Relaxed structures: Ti5CrSn2O

In Ti5CrSn2O, every Cr atom was replaced by Fe, Zr or Hf. Each began in the structure of Ti5CrSn2O, and the atoms and the lattice relaxed within its symmetry.

Ti5CrSn2O (Cm), relaxed in r2SCAN:
{"group": "Cm", "cell": {"a": 9.772, "b": 6.1, "c": 4.659, "beta": 91.88}, "sites": [["Cr", "2a", 0.3511, 0.5, 0.2895], ["O", "2a", 0.4972, 0.5, 0.0075], ["Sn", "2a", 0.1538, 0.5, 0.7538], ["Sn", "2a", 0.3451, 0, 0.2402], ["Ti", "2a", 0.1527, 0, 0.7272], ["Ti", "4b", 0.1007, 0.2421, 0.2527], ["Ti", "4b", 0.3993, 0.2644, 0.7382]]}

Ti5CrSn2O (Cm), relaxed in PBEsol:
{"group": "Cm", "cell": {"a": 9.691, "b": 6.075, "c": 4.605, "beta": 92.2}, "sites": [["Cr", "2a", 0.1488, 0, 0.7101], ["O", "2a", 0.0043, 0, 0.9899], ["Sn", "2a", 0.1541, 0.5, 0.76], ["Sn", "2a", 0.3463, 0, 0.2472], ["Ti", "2a", 0.348, 0.5, 0.2719], ["Ti", "4b", 0.1001, 0.2351, 0.261], ["Ti", "4b", 0.3992, 0.2583, 0.7495]]}

Ti5FeSn2O (Cm), spin-polarized, relaxed in PBEsol:
{"group": "Cm", "cell": {"a": 9.855, "b": 5.935, "c": 4.668, "beta": 91.88}, "sites": [["Fe", "2a", 0.3404, 0.5, 0.2793], ["O", "2a", 0.0015, 0, 0.9985], ["Sn", "2a", 0.1617, 0.5, 0.7594], ["Sn", "2a", 0.3388, 0, 0.2403], ["Ti", "2a", 0.1606, 0, 0.7302], ["Ti", "4b", 0.0896, 0.2399, 0.2569], ["Ti", "4b", 0.4089, 0.2592, 0.7392]]}

ZrTi5Sn2O (Cm), relaxed in PBEsol:
{"group": "Cm", "cell": {"a": 10.512, "b": 5.857, "c": 4.775, "beta": 90.27}, "sites": [["O", "2a", 0.0073, 0, 0.0066], ["Sn", "2a", 0.1628, 0.5, 0.2457], ["Sn", "2a", 0.3315, 0, 0.7545], ["Ti", "2a", 0.1711, 0, 0.255], ["Ti", "4b", 0.075, 0.2467, 0.7334], ["Ti", "4b", 0.425, 0.2533, 0.2608], ["Zr", "2a", 0.3274, 0.5, 0.7497]]}

HfTi5Sn2O (Cm), relaxed in PBEsol:
{"group": "Cm", "cell": {"a": 10.436, "b": 5.866, "c": 4.77, "beta": 90.18}, "sites": [["Hf", "2a", 0.3294, 0.5, 0.7461], ["O", "2a", 0.0057, 0, 0.0049], ["Sn", "2a", 0.1641, 0.5, 0.244], ["Sn", "2a", 0.3314, 0, 0.7559], ["Ti", "2a", 0.1694, 0, 0.2569], ["Ti", "4b", 0.0765, 0.2474, 0.7342], ["Ti", "4b", 0.4236, 0.253, 0.2619]]}

HfTi5Sn2O (Cm), held on the lattice of Ti5CrSn2O, relaxed in r2SCAN:
{"group": "Cm", "cell": {"a": 9.771, "b": 6.102, "c": 4.658, "beta": 91.89}, "sites": [["Hf", "2a", 0.1561, 0, 0.7199], ["O", "2a", 0.4933, 0.5, 0.0093], ["Sn", "2a", 0.1586, 0.5, 0.7505], ["Sn", "2a", 0.345, 0, 0.2457], ["Ti", "2a", 0.3435, 0.5, 0.2867], ["Ti", "4b", 0.0956, 0.2484, 0.243], ["Ti", "4b", 0.4062, 0.2534, 0.751]]}

HfTi5Sn2O (Cm), held on the lattice of Ti5CrSn2O, relaxed in PBEsol:
{"group": "Cm", "cell": {"a": 9.688, "b": 6.077, "c": 4.606, "beta": 92.23}, "sites": [["Hf", "2a", 0.3448, 0.5, 0.2814], ["O", "2a", 0.0068, 0, 0.9894], ["Sn", "2a", 0.1535, 0.5, 0.7526], ["Sn", "2a", 0.3425, 0, 0.2515], ["Ti", "2a", 0.1561, 0, 0.7129], ["Ti", "4b", 0.095, 0.2456, 0.2458], ["Ti", "4b", 0.4032, 0.2519, 0.7603]]}
